Relaxed structures from a DFT study of interstitial C near the interface of SiO2 on the polar faces of 4H-SiC

They can include metastable forms and reference structures, such as a clean host or a free molecule. Learned potentials proposed many of the starting structures, and made any amorphous part.

A periodic cell (C92H8O63Si120, charge +1, net moment 1 μB), relaxed in r2SCAN:
283
Lattice="11.0972 0 0 -0.4268 11.089 0 -0.8096 0.6209 25.9901" pbc="T T T"
C 4.066 4.612 0.48
C 4.933 1.616 0.631
C 3.174 7.604 0.603
C 10.856 0.091 0.744
C 7.968 1.019 0.708
C 1.89 2.361 0.741
C 7.044 3.86 0.741
C 0.973 5.277 0.692
C 6.164 6.841 0.672
C 8.282 9.005 0.677
C 2.322 10.54 0.739
C 10.019 3.027 0.764
C 9.189 6.042 0.786
C 0.186 8.269 0.782
C 5.306 9.797 0.76
Si 2.75 5.828 1.125
Si 3.629 2.878 1.211
Si 5.751 5.1 1.246
Si 7.04 10.304 1.232
Si 6.602 2.15 1.32
Si 7.863 7.296 1.314
Si 4.881 8.063 1.297
Si 1.899 8.798 1.314
Si 4.036 11.024 1.338
Si 1.463 0.641 1.358
Si 0.609 3.558 1.358
Si 8.745 4.292 1.361
Si -0.22 6.562 1.404
Si 9.986 9.48 1.353
Si 9.638 1.342 1.472
C 3.622 2.876 3.148
C 5.745 5.073 3.146
C 2.739 5.814 3.077
C 1.472 0.65 3.245
C 6.601 2.124 3.215
C 0.62 3.587 3.244
C 8.741 4.333 3.241
C 7.891 7.292 3.2
C 4.883 8.043 3.194
C 1.905 8.786 3.211
C 10.002 9.504 3.241
C 7.04 10.297 3.158
C 4.037 11.015 3.226
C 9.605 1.367 3.314
C -0.215 6.55 3.264
Si 4.443 6.277 3.729
Si 6.175 0.405 3.838
Si 3.186 1.158 3.843
Si 5.316 3.357 3.813
Si 2.34 4.103 3.797
Si 7.446 5.571 3.82
Si 1.501 7.051 3.82
Si 6.621 8.555 3.767
Si 3.601 9.29 3.83
Si 0.212 1.877 3.904
Si 8.302 2.611 3.87
Si 10.449 4.824 3.87
Si 9.595 7.785 3.86
Si 0.619 10.012 3.861
Si 8.727 10.733 3.88
C 4.442 6.239 5.609
C 6.17 0.393 5.744
C 5.32 3.345 5.723
C 2.341 4.108 5.722
C 7.45 5.578 5.725
C 1.5 7.059 5.726
C 9.606 7.795 5.748
C 6.634 8.546 5.667
C 3.189 1.15 5.758
C 0.199 1.883 5.785
C 8.298 2.615 5.759
C 10.447 4.837 5.756
C 3.618 9.264 5.754
C 0.621 10.021 5.763
C 8.713 10.738 5.774
Si 4.915 7.953 6.069
Si 5.742 5.067 6.319
Si 7.901 7.305 6.333
Si 1.48 0.66 6.399
Si 9.578 1.382 6.379
Si 6.591 2.114 6.367
Si 3.615 2.881 6.375
Si 0.639 3.615 6.371
Si 8.736 4.344 6.36
Si 2.762 5.83 6.352
Si -0.205 6.564 6.358
Si 1.894 8.783 6.378
Si 10.006 9.524 6.389
Si 7.001 10.256 6.389
Si 4.047 11.005 6.391
C 5.251 7.703 7.849
C 8.745 4.35 8.245
C 5.752 5.057 8.221
C -0.181 6.582 8.243
C 7.977 7.317 8.221
C 1.467 0.69 8.295
C 9.574 1.393 8.258
C 6.584 2.109 8.261
C 3.607 2.924 8.283
C 0.647 3.635 8.255
C 2.774 5.881 8.273
C 1.798 8.846 8.275
C 9.973 9.555 8.281
C 6.982 10.265 8.306
C 4.005 11.08 8.303
C 4.52 8.427 8.666
Si 7.018 3.823 8.842
Si 9.226 6.094 8.833
Si 7.884 0.919 8.93
Si 1.907 2.418 8.932
Si 10.045 3.106 8.857
Si 4.041 4.64 8.929
Si 1.062 5.345 8.914
Si 6.381 6.687 8.88
Si 0.13 8.323 8.911
Si 8.287 9.051 8.926
Si 2.301 10.554 8.938
Si -0.672 11.278 8.919
Si 4.868 1.707 8.954
Si 2.933 7.6 9.017
Si 5.307 10.011 9.107
C 10.052 3.11 10.721
C 6.986 3.864 10.693
C 9.167 6.131 10.683
C 7.881 0.945 10.845
C 1.906 2.43 10.841
C 4.035 4.641 10.835
C 1.051 5.358 10.829
C 6.173 6.855 10.753
C 0.174 8.316 10.806
C 8.285 9.068 10.821
C 2.323 10.546 10.829
C -0.672 11.292 10.814
C 4.873 1.686 10.886
C 3.145 7.586 10.884
C 5.319 9.872 10.949
Si 8.735 4.367 11.122
Si 1.465 0.7 11.437
Si 5.77 5.112 11.401
Si -0.259 6.577 11.421
Si 7.889 7.319 11.409
Si 10.004 9.567 11.428
Si 9.589 1.447 11.479
Si 6.604 2.186 11.477
Si 3.594 2.931 11.524
Si 0.6 3.638 11.476
Si 2.751 5.851 11.499
Si 4.895 8.095 11.465
Si 1.864 8.836 11.47
Si 7.041 10.32 11.512
Si 4 11.053 11.55
C 8.735 4.356 12.845
C 1.471 0.704 13.293
C 5.813 5.106 13.278
C -0.289 6.554 13.319
C 7.896 7.29 13.3
C 1.864 8.823 13.333
C 10.011 9.583 13.295
C 6.615 2.198 13.406
C 0.56 3.648 13.428
C 2.777 5.879 13.394
C 4.917 8.075 13.412
C 7.029 10.308 13.382
C 9.581 1.475 13.458
C 3.577 2.948 13.484
C 4.005 11.014 13.451
Si 7.633 5.458 13.82
Si 8.351 2.901 13.912
Si 10.19 4.814 13.877
Si 4.553 6.321 13.947
Si 1.411 7.094 13.933
Si 9.592 7.837 13.876
Si 0.609 10.075 13.927
Si 6.165 0.453 14.005
Si 3.152 1.18 14.007
Si 0.22 1.9 14.024
Si 5.344 3.438 13.985
Si 6.661 8.547 13.993
Si 8.732 10.802 13.981
Si 2.239 4.216 14.076
Si 3.55 9.238 14.062
C 8.713 4.431 15.172
H 1.243 7.165 15.378
O 9.532 7.962 15.504
O 6.048 0.452 15.614
O 2.942 1.072 15.634
O 5.513 3.652 15.612
O 4.799 6.187 15.572
O 6.988 8.578 15.623
O 0.665 10.246 15.569
O 8.743 10.537 15.608
O 0.419 1.691 15.682
O 1.975 4.498 15.686
O 3.328 8.951 15.671
Si 8.485 9.023 16.17
Si 1.52 0.58 16.265
H 8.691 4.474 16.258
Si 5.184 4.936 16.549
H 10.398 1.788 17.125
Si 2.389 5.148 17.126
O 2.435 6.765 17.113
Si 3.078 8.259 17.138
Si 6.222 0.756 17.179
O 7.444 1.799 17.326
O 3.872 4.585 17.422
O 6.271 5.299 17.679
O 8.752 8.968 17.733
O 4.882 1.454 17.777
O 4.544 8.185 17.798
O 1.641 0.44 17.861
O 6.09 10.409 17.882
O 10.007 1.536 17.974
O 2.092 9.13 18.079
O 1.489 4.591 18.346
Si 8.598 2.164 18.401
O 8.717 3.786 18.527
O 8.945 6.489 18.711
Si 5.577 9.074 18.654
Si 8.384 7.991 18.967
Si 1.47 10.339 18.964
O 6.772 8.07 19.069
Si 4.55 2.223 19.171
O 2.986 2.607 19.283
Si 5.88 5.05 19.278
O 5.484 3.494 19.426
Si 8.699 5.085 19.498
Si 1.875 3.704 19.664
O 0.052 10.016 19.653
O 8.141 1.457 19.785
H 4.828 5.944 19.75
O 4.837 9.568 19.986
O 0.521 2.996 20.205
O 7.227 5.239 20.157
O 2.49 10.679 20.196
O 4.954 1.176 20.326
O 9.039 8.59 20.302
O 9.803 4.878 20.652
Si 4.046 10.772 20.69
Si 10.085 9.7 20.828
O 2.435 4.651 20.884
Si 8.662 1.172 21.283
Si -0.522 3.607 21.3
O 9.252 10.998 21.317
O 9.51 2.486 21.731
O 1.052 6.705 21.742
O -0.228 9.037 22.083
O 7.35 0.927 22.219
Si 1.647 5.254 22.172
O 4.515 10.657 22.237
O 0.406 4.226 22.502
Si 0.19 7.639 22.745
Si 5.625 11.512 23.069
O 9.962 6.791 23.183
O 2.53 5.522 23.503
O 5.23 1.558 23.842
O 1.134 7.906 24.044
O 8.83 4.441 24.078
O 4.095 3.683 24.198
O 3.939 8.16 24.246
O 9.783 2.016 24.302
O 5.089 5.967 24.293
O 6.686 8.226 24.253
O 2.399 10.1 24.317
O 8.715 10.358 24.313
O 6.163 10.635 24.305
O 0.005 11.21 24.317
O 2.619 1.568 24.352
Si 9.591 5.859 24.44
Si 3.681 5.162 24.582
Si 4.071 2.191 24.734
Si 2.445 8.543 24.741
Si 5.328 7.494 24.789
Si 7.324 9.65 24.811
Si 1.504 11.299 24.882
Si 9.639 11.607 24.865
Si 8.808 3.103 25.021
O 7.46 2.117 25.305
O -0.096 5.631 25.258
O 8.555 6.746 25.331
H 0.999 2.993 25.635
H 6.276 4.457 25.637
H -0.644 8.846 25.677
H 4.458 10.431 25.658

A periodic cell (C92H8O63Si120, charge +1, net moment 1 μB), relaxed in r2SCAN:
283
Lattice="11.0972 0 0 -0.4268 11.089 0 -0.8096 0.6209 25.9901" pbc="T T T"
C 4.054 4.622 0.482
C 4.919 1.62 0.623
C 3.162 7.606 0.599
C 10.835 0.094 0.735
C 7.949 1.025 0.714
C 1.874 2.369 0.731
C 0.961 5.286 0.706
C 6.155 6.841 0.669
C 8.265 9.008 0.679
C 2.304 10.543 0.727
C 10.003 3.035 0.767
C 7.023 3.871 0.76
C 9.172 6.047 0.796
C 0.163 8.268 0.767
C 5.293 9.799 0.756
Si 2.745 5.837 1.143
Si 3.616 2.889 1.198
Si 7.024 10.304 1.238
Si 1.442 0.645 1.337
Si 6.583 2.158 1.322
Si 5.73 5.113 1.27
Si 7.845 7.302 1.328
Si 4.875 8.06 1.288
Si 1.875 8.797 1.293
Si 9.969 9.482 1.348
Si 4.021 11.026 1.324
Si 0.595 3.565 1.359
Si 8.727 4.298 1.371
Si -0.238 6.567 1.41
Si 9.621 1.349 1.47
C 3.61 2.892 3.13
C 2.742 5.826 3.109
C 1.445 0.655 3.222
C 6.581 2.134 3.218
C 0.61 3.596 3.245
C 5.721 5.092 3.18
C 7.867 7.302 3.217
C 4.881 8.041 3.17
C 1.877 8.78 3.182
C 9.988 9.505 3.237
C 7.026 10.294 3.169
C 4.018 11.014 3.217
C 9.586 1.374 3.311
C 8.724 4.338 3.25
C -0.236 6.554 3.268
Si 6.169 0.411 3.824
Si 3.154 1.181 3.785
Si 5.299 3.37 3.822
Si 2.332 4.112 3.804
Si 7.43 5.578 3.839
Si 4.442 6.321 3.801
Si 1.482 7.049 3.821
Si 6.585 8.554 3.809
Si 3.586 9.248 3.771
Si 0.607 10.012 3.843
Si 0.192 1.886 3.894
Si 8.283 2.616 3.875
Si 10.434 4.827 3.873
Si 9.572 7.789 3.868
Si 8.718 10.738 3.876
C 3.576 9.208 5.642
C 6.143 0.389 5.745
C 3.138 1.182 5.687
C 5.302 3.367 5.737
C 2.342 4.109 5.733
C 7.436 5.584 5.739
C 4.453 6.329 5.72
C 1.477 7.046 5.725
C 6.588 8.552 5.72
C 0.176 1.896 5.774
C 8.271 2.615 5.765
C 10.432 4.834 5.758
C 9.579 7.797 5.758
C 0.615 10.02 5.751
C 8.717 10.748 5.765
Si 3.958 10.946 6.087
Si 4.888 8.055 6.344
Si 1.885 8.766 6.347
Si 1.444 0.67 6.374
Si 9.56 1.392 6.378
Si 6.559 2.125 6.38
Si 3.614 2.874 6.381
Si 0.634 3.622 6.374
Si 8.719 4.349 6.365
Si 5.727 5.1 6.355
Si 2.76 5.835 6.372
Si -0.228 6.561 6.359
Si 7.864 7.315 6.355
Si 10.006 9.522 6.385
Si 7.018 10.258 6.385
C 3.553 10.888 7.864
C 8.744 4.367 8.248
C 5.729 5.116 8.249
C -0.214 6.573 8.241
C 7.873 7.33 8.24
C 1.378 0.716 8.279
C 9.556 1.413 8.258
C 6.607 2.162 8.278
C 3.623 2.872 8.31
C 0.652 3.639 8.26
C 2.768 5.859 8.279
C 4.904 8.098 8.264
C 1.883 8.763 8.256
C 10.04 9.534 8.277
C 7.124 10.271 8.285
C 4.522 11.171 8.707
Si 9.17 6.114 8.836
Si 7.888 0.934 8.941
Si 1.902 2.415 8.947
Si 10.046 3.119 8.861
Si 7.024 3.893 8.856
Si 4.031 4.629 8.933
Si 1.06 5.356 8.917
Si 6.176 6.83 8.896
Si 3.203 7.587 8.929
Si 0.188 8.278 8.904
Si 8.36 9.029 8.912
Si 2.087 10.503 8.906
Si 10.379 11.286 8.918
Si 5.545 9.693 9.03
Si 4.97 1.857 9.138
C 10.061 3.11 10.726
C 7.003 3.871 10.711
C 9.176 6.133 10.688
C 4.045 4.636 10.845
C 1.062 5.36 10.829
C 6.179 6.842 10.799
C 3.21 7.591 10.834
C 0.209 8.309 10.796
C 8.32 9.055 10.812
C 2.335 10.553 10.772
C -0.666 11.29 10.812
C 7.883 0.94 10.856
C 1.921 2.431 10.854
C 5.357 9.774 10.895
C 4.905 1.736 11.001
Si 8.75 4.373 11.134
Si 1.476 0.701 11.429
Si 5.783 5.11 11.421
Si -0.245 6.576 11.418
Si 7.898 7.311 11.413
Si 1.911 8.818 11.43
Si 10.031 9.556 11.421
Si 9.598 1.445 11.485
Si 6.645 2.204 11.533
Si 0.611 3.643 11.48
Si 2.77 5.868 11.478
Si 4.917 8.056 11.513
Si 7.062 10.294 11.495
Si 4.042 11.027 11.484
Si 3.596 2.952 11.577
C 8.752 4.353 12.858
C 1.491 0.694 13.281
C 5.827 5.096 13.301
C -0.272 6.554 13.317
C 7.914 7.287 13.308
C 1.892 8.821 13.3
C 10.032 9.575 13.288
C 6.648 2.199 13.448
C 0.576 3.646 13.429
C 2.792 5.88 13.383
C 4.932 8.065 13.441
C 7.043 10.296 13.37
C 4.03 10.996 13.406
C 9.601 1.47 13.461
C 3.585 2.951 13.518
Si 7.651 5.455 13.833
Si 8.381 2.901 13.937
Si 10.211 4.816 13.882
Si 1.432 7.098 13.917
Si 9.61 7.833 13.877
Si 0.631 10.064 13.909
Si 6.181 0.44 13.999
Si 3.175 1.163 13.991
Si 0.243 1.893 14.018
Si 5.361 3.434 14.015
Si 4.562 6.312 13.962
Si 6.678 8.539 14.001
Si 8.751 10.795 13.972
Si 2.247 4.222 14.084
Si 3.567 9.233 14.057
C 8.744 4.437 15.186
H 1.269 7.188 15.362
O 9.553 7.962 15.506
O 6.035 0.424 15.608
O 2.973 1.026 15.618
O 5.525 3.648 15.641
O 4.792 6.178 15.588
O 7.005 8.575 15.629
O 0.679 10.229 15.552
O 8.756 10.533 15.6
O 0.452 1.681 15.674
O 1.971 4.513 15.689
O 3.325 8.956 15.667
Si 8.503 9.021 16.17
Si 1.543 0.558 16.252
H 8.728 4.484 16.271
Si 5.181 4.934 16.569
H 10.412 1.784 17.125
Si 2.385 5.152 17.133
O 2.433 6.767 17.117
Si 3.08 8.259 17.134
Si 6.22 0.748 17.17
O 7.45 1.786 17.307
O 3.865 4.582 17.434
O 6.265 5.307 17.698
O 8.763 8.966 17.735
O 1.65 0.431 17.849
O 4.887 1.457 17.771
O 4.548 8.184 17.79
O 6.09 10.408 17.885
O 10.011 1.536 17.969
O 2.095 9.126 18.08
Si 8.597 2.158 18.389
O 1.484 4.589 18.351
O 8.709 3.78 18.521
O 8.942 6.483 18.706
Si 5.577 9.07 18.652
Si 8.387 7.987 18.963
Si 1.471 10.336 18.961
O 6.775 8.069 19.066
Si 4.553 2.219 19.168
O 2.989 2.605 19.283
Si 5.881 5.047 19.296
O 5.487 3.488 19.432
Si 8.7 5.079 19.494
O 0.05 10.017 19.649
Si 1.875 3.699 19.666
O 8.138 1.451 19.773
H 4.829 5.936 19.778
O 4.832 9.557 19.984
O 0.525 2.985 20.207
O 7.234 5.232 20.166
O 2.488 10.677 20.194
O 4.957 1.167 20.317
O 9.042 8.582 20.3
O 9.811 4.871 20.641
Si 4.044 10.766 20.686
Si 10.084 9.698 20.823
O 2.43 4.648 20.887
Si 8.656 1.169 21.273
Si -0.522 3.599 21.297
O 9.246 10.994 21.309
O 9.503 2.481 21.722
O 1.036 6.699 21.741
O -0.232 9.038 22.08
O 7.343 0.925 22.21
Si 1.637 5.252 22.172
O 4.511 10.654 22.234
O 0.4 4.219 22.502
Si 0.179 7.637 22.744
Si 5.617 11.516 23.063
O 9.948 6.797 23.189
O 2.518 5.526 23.504
O 5.22 1.568 23.826
O 1.125 7.903 24.04
O 8.82 4.45 24.082
O 4.079 3.689 24.199
O 3.931 8.161 24.247
O 6.672 8.233 24.249
O 2.611 1.567 24.34
O 9.757 2.021 24.299
O 5.081 5.968 24.288
O 2.383 10.098 24.31
O 8.7 10.357 24.31
O 6.152 10.646 24.306
O -0.012 11.222 24.308
Si 9.577 5.868 24.45
Si 3.671 5.17 24.584
Si 4.061 2.194 24.725
Si 2.434 8.541 24.737
Si 5.32 7.493 24.788
Si 7.308 9.654 24.812
Si 1.49 11.301 24.87
Si 9.62 11.611 24.858
Si 8.788 3.111 25.023
O 7.437 2.128 25.309
O -0.108 5.651 25.269
O 8.531 6.746 25.339
H 0.981 3.008 25.626
H 6.247 4.482 25.655
H -0.683 8.836 25.662
H 4.454 10.435 25.653

A periodic cell (C92H8O63Si120, charge +2), relaxed in r2SCAN:
283
Lattice="11.0972 0 0 -0.4268 11.089 0 -0.8096 0.6209 25.9901" pbc="T T T"
C 4.067 4.624 0.481
C 4.934 1.629 0.628
C 3.177 7.616 0.603
C 10.857 0.102 0.742
C 7.969 1.033 0.704
C 1.891 2.373 0.74
C 7.044 3.876 0.746
C 0.975 5.289 0.694
C 6.165 6.854 0.673
C 8.285 9.016 0.676
C 2.323 10.552 0.736
C 10.02 3.039 0.764
C 9.192 6.053 0.785
C 0.188 8.28 0.781
C 5.308 9.809 0.761
Si 2.755 5.841 1.122
Si 3.63 2.89 1.205
Si 5.749 5.115 1.245
Si 7.043 10.318 1.219
Si 6.601 2.164 1.313
Si 7.866 7.307 1.307
Si 4.883 8.075 1.29
Si 1.9 8.81 1.307
Si 9.989 9.491 1.347
Si 4.036 11.038 1.328
Si 1.463 0.652 1.352
Si 0.61 3.569 1.354
Si 8.747 4.304 1.357
Si -0.218 6.574 1.402
Si 9.64 1.354 1.466
C 3.622 2.889 3.147
C 2.745 5.828 3.087
C 1.473 0.66 3.244
C 6.602 2.139 3.212
C 0.623 3.6 3.245
C 8.743 4.346 3.241
C 5.743 5.089 3.156
C 7.895 7.302 3.199
C 4.888 8.06 3.201
C 1.906 8.797 3.21
C 10.006 9.514 3.241
C 7.045 10.314 3.152
C 4.039 11.032 3.22
C 9.608 1.38 3.312
C -0.212 6.561 3.266
Si 4.445 6.296 3.733
Si 6.633 8.573 3.747
Si 6.178 0.421 3.827
Si 3.185 1.173 3.834
Si 5.315 3.368 3.809
Si 2.341 4.115 3.795
Si 7.448 5.581 3.816
Si 1.502 7.062 3.818
Si 3.599 9.311 3.812
Si 0.214 1.888 3.899
Si 8.305 2.623 3.865
Si 10.451 4.834 3.867
Si 9.598 7.795 3.856
Si 0.622 10.022 3.857
Si 8.733 10.746 3.872
C 4.45 6.275 5.647
C 6.173 0.407 5.737
C 5.317 3.359 5.724
C 2.344 4.122 5.726
C 7.449 5.586 5.726
C 1.501 7.068 5.731
C 6.653 8.568 5.658
C 3.621 9.288 5.743
C 3.187 1.164 5.753
C 0.203 1.892 5.785
C 8.3 2.624 5.757
C 10.448 4.844 5.757
C 9.604 7.801 5.751
C 0.628 10.024 5.767
C 8.724 10.75 5.769
Si 4.935 8.012 6.002
Si 5.745 5.074 6.321
Si 7.899 7.31 6.323
Si 1.481 0.667 6.395
Si 9.583 1.393 6.374
Si 6.592 2.127 6.361
Si 3.613 2.89 6.373
Si 0.64 3.622 6.369
Si 8.737 4.35 6.357
Si 2.757 5.84 6.358
Si -0.208 6.57 6.355
Si 1.903 8.786 6.37
Si 10.011 9.529 6.385
Si 7.015 10.281 6.373
Si 4.046 11.029 6.371
C 5.23 7.725 7.841
C 8.736 4.353 8.245
C 5.735 5.051 8.226
C -0.197 6.585 8.244
C 7.921 7.327 8.22
C 1.466 0.684 8.295
C 9.575 1.395 8.255
C 6.579 2.111 8.257
C 3.599 2.916 8.283
C 0.642 3.631 8.256
C 2.765 5.867 8.285
C 1.846 8.831 8.28
C 9.981 9.549 8.28
C 6.99 10.275 8.292
C 3.998 11.085 8.288
C 4.532 8.414 8.639
Si 7.015 3.817 8.847
Si 9.205 6.094 8.836
Si 7.888 0.93 8.928
Si 1.9 2.412 8.937
Si 10.041 3.106 8.86
Si 4.026 4.62 8.943
Si 1.042 5.334 8.923
Si 6.363 6.638 8.921
Si 0.14 8.317 8.916
Si 8.286 9.054 8.928
Si 2.3 10.555 8.942
Si -0.674 11.277 8.921
Si 4.865 1.712 8.955
Si 2.917 7.548 9.064
Si 5.317 10.062 9.072
C 10.045 3.103 10.722
C 6.979 3.855 10.696
C 9.157 6.127 10.683
C 7.874 0.934 10.841
C 1.899 2.421 10.844
C 4.026 4.626 10.844
C 1.042 5.35 10.835
C 6.159 6.838 10.769
C 0.175 8.308 10.807
C 8.282 9.057 10.817
C 2.317 10.536 10.828
C -0.678 11.285 10.813
C 4.868 1.672 10.884
C 3.145 7.571 10.903
C 5.308 9.836 10.908
Si 8.729 4.359 11.128
Si 1.456 0.693 11.441
Si 5.76 5.09 11.419
Si -0.267 6.57 11.429
Si 7.885 7.312 11.419
Si 10.002 9.56 11.43
Si 9.583 1.439 11.484
Si 6.599 2.175 11.483
Si 3.586 2.915 11.535
Si 0.592 3.628 11.485
Si 2.741 5.83 11.519
Si 4.889 8.076 11.494
Si 1.857 8.831 11.482
Si 7.037 10.305 11.502
Si 3.991 11.038 11.543
C 8.729 4.349 12.849
C 1.465 0.693 13.292
C 5.807 5.094 13.287
C -0.297 6.546 13.323
C 7.888 7.281 13.303
C 1.858 8.813 13.338
C 10.004 9.573 13.293
C 6.609 2.189 13.407
C 0.553 3.639 13.431
C 2.769 5.867 13.405
C 4.911 8.065 13.418
C 7.016 10.296 13.37
C 4.004 10.999 13.441
C 9.574 1.465 13.457
C 3.571 2.935 13.489
Si 7.627 5.447 13.829
Si 8.345 2.892 13.917
Si 10.184 4.804 13.884
Si 1.403 7.084 13.944
Si 9.585 7.829 13.882
Si 0.601 10.067 13.933
Si 6.159 0.444 14.008
Si 3.147 1.165 14.007
Si 0.215 1.889 14.029
Si 5.338 3.425 13.996
Si 4.547 6.308 13.96
Si 6.656 8.539 13.999
Si 8.724 10.793 13.978
Si 2.23 4.203 14.089
Si 3.543 9.229 14.072
C 8.706 4.422 15.177
H 1.232 7.158 15.387
O 9.523 7.957 15.507
O 6.041 0.441 15.613
O 2.943 1.047 15.63
O 5.509 3.644 15.617
O 4.801 6.178 15.578
O 6.98 8.572 15.623
O 0.653 10.238 15.57
O 8.728 10.53 15.601
O 0.423 1.684 15.681
O 1.965 4.488 15.693
O 3.322 8.94 15.674
Si 8.476 9.019 16.177
Si 1.517 0.568 16.272
H 8.684 4.463 16.263
Si 5.18 4.928 16.561
H 10.409 1.806 17.145
Si 2.381 5.14 17.136
O 2.431 6.756 17.11
Si 3.075 8.249 17.149
Si 6.221 0.748 17.183
O 7.448 1.787 17.317
O 3.865 4.574 17.423
O 6.269 5.293 17.684
O 8.747 8.966 17.737
O 4.883 1.45 17.776
O 4.543 8.176 17.799
O 1.642 0.434 17.863
O 6.086 10.398 17.879
O 10.006 1.531 17.978
O 2.088 9.125 18.081
Si 8.595 2.161 18.4
O 1.483 4.581 18.353
O 8.715 3.784 18.516
O 8.945 6.487 18.708
Si 5.574 9.065 18.659
Si 8.383 7.986 18.973
Si 1.467 10.333 18.97
O 6.771 8.062 19.071
Si 4.551 2.216 19.174
O 2.987 2.601 19.285
Si 5.883 5.043 19.288
O 5.486 3.486 19.428
Si 8.704 5.081 19.494
O 0.045 10.013 19.649
Si 1.875 3.694 19.673
O 8.134 1.459 19.784
H 4.83 5.937 19.758
O 4.832 9.559 19.988
O 0.525 2.983 20.216
O 7.234 5.231 20.159
O 2.487 10.671 20.201
O 4.955 1.166 20.326
O 9.037 8.587 20.307
O 9.811 4.873 20.642
Si 4.043 10.765 20.692
Si 10.081 9.702 20.827
O 2.434 4.647 20.888
Si 8.659 1.174 21.281
Si -0.522 3.604 21.302
O 9.249 11 21.315
O 9.504 2.488 21.734
O 1.057 6.711 21.742
O -0.226 9.046 22.083
O 7.348 0.927 22.22
Si 1.644 5.257 22.17
O 4.514 10.652 22.241
O 0.402 4.232 22.505
Si 0.195 7.647 22.741
Si 5.622 11.513 23.066
O 9.967 6.801 23.183
O 2.527 5.527 23.505
O 5.228 1.56 23.84
O 1.136 7.916 24.044
O 8.83 4.457 24.081
O 4.106 3.695 24.2
O 3.943 8.173 24.247
O 9.784 2.029 24.304
O 5.091 5.978 24.296
O 6.692 8.233 24.256
O 2.404 10.113 24.319
O 8.717 10.368 24.312
O 6.162 10.643 24.311
O 0.005 11.219 24.315
O 2.616 1.584 24.352
Si 9.597 5.871 24.438
Si 3.683 5.173 24.576
Si 4.072 2.201 24.726
Si 2.447 8.555 24.734
Si 5.33 7.505 24.785
Si 7.326 9.659 24.806
Si 1.505 11.312 24.875
Si 9.64 11.618 24.859
Si 8.808 3.116 25.017
O 7.458 2.133 25.304
O -0.092 5.64 25.262
O 8.565 6.761 25.333
H 0.999 3.004 25.635
H 6.271 4.479 25.64
H -0.642 8.854 25.675
H 4.459 10.438 25.657
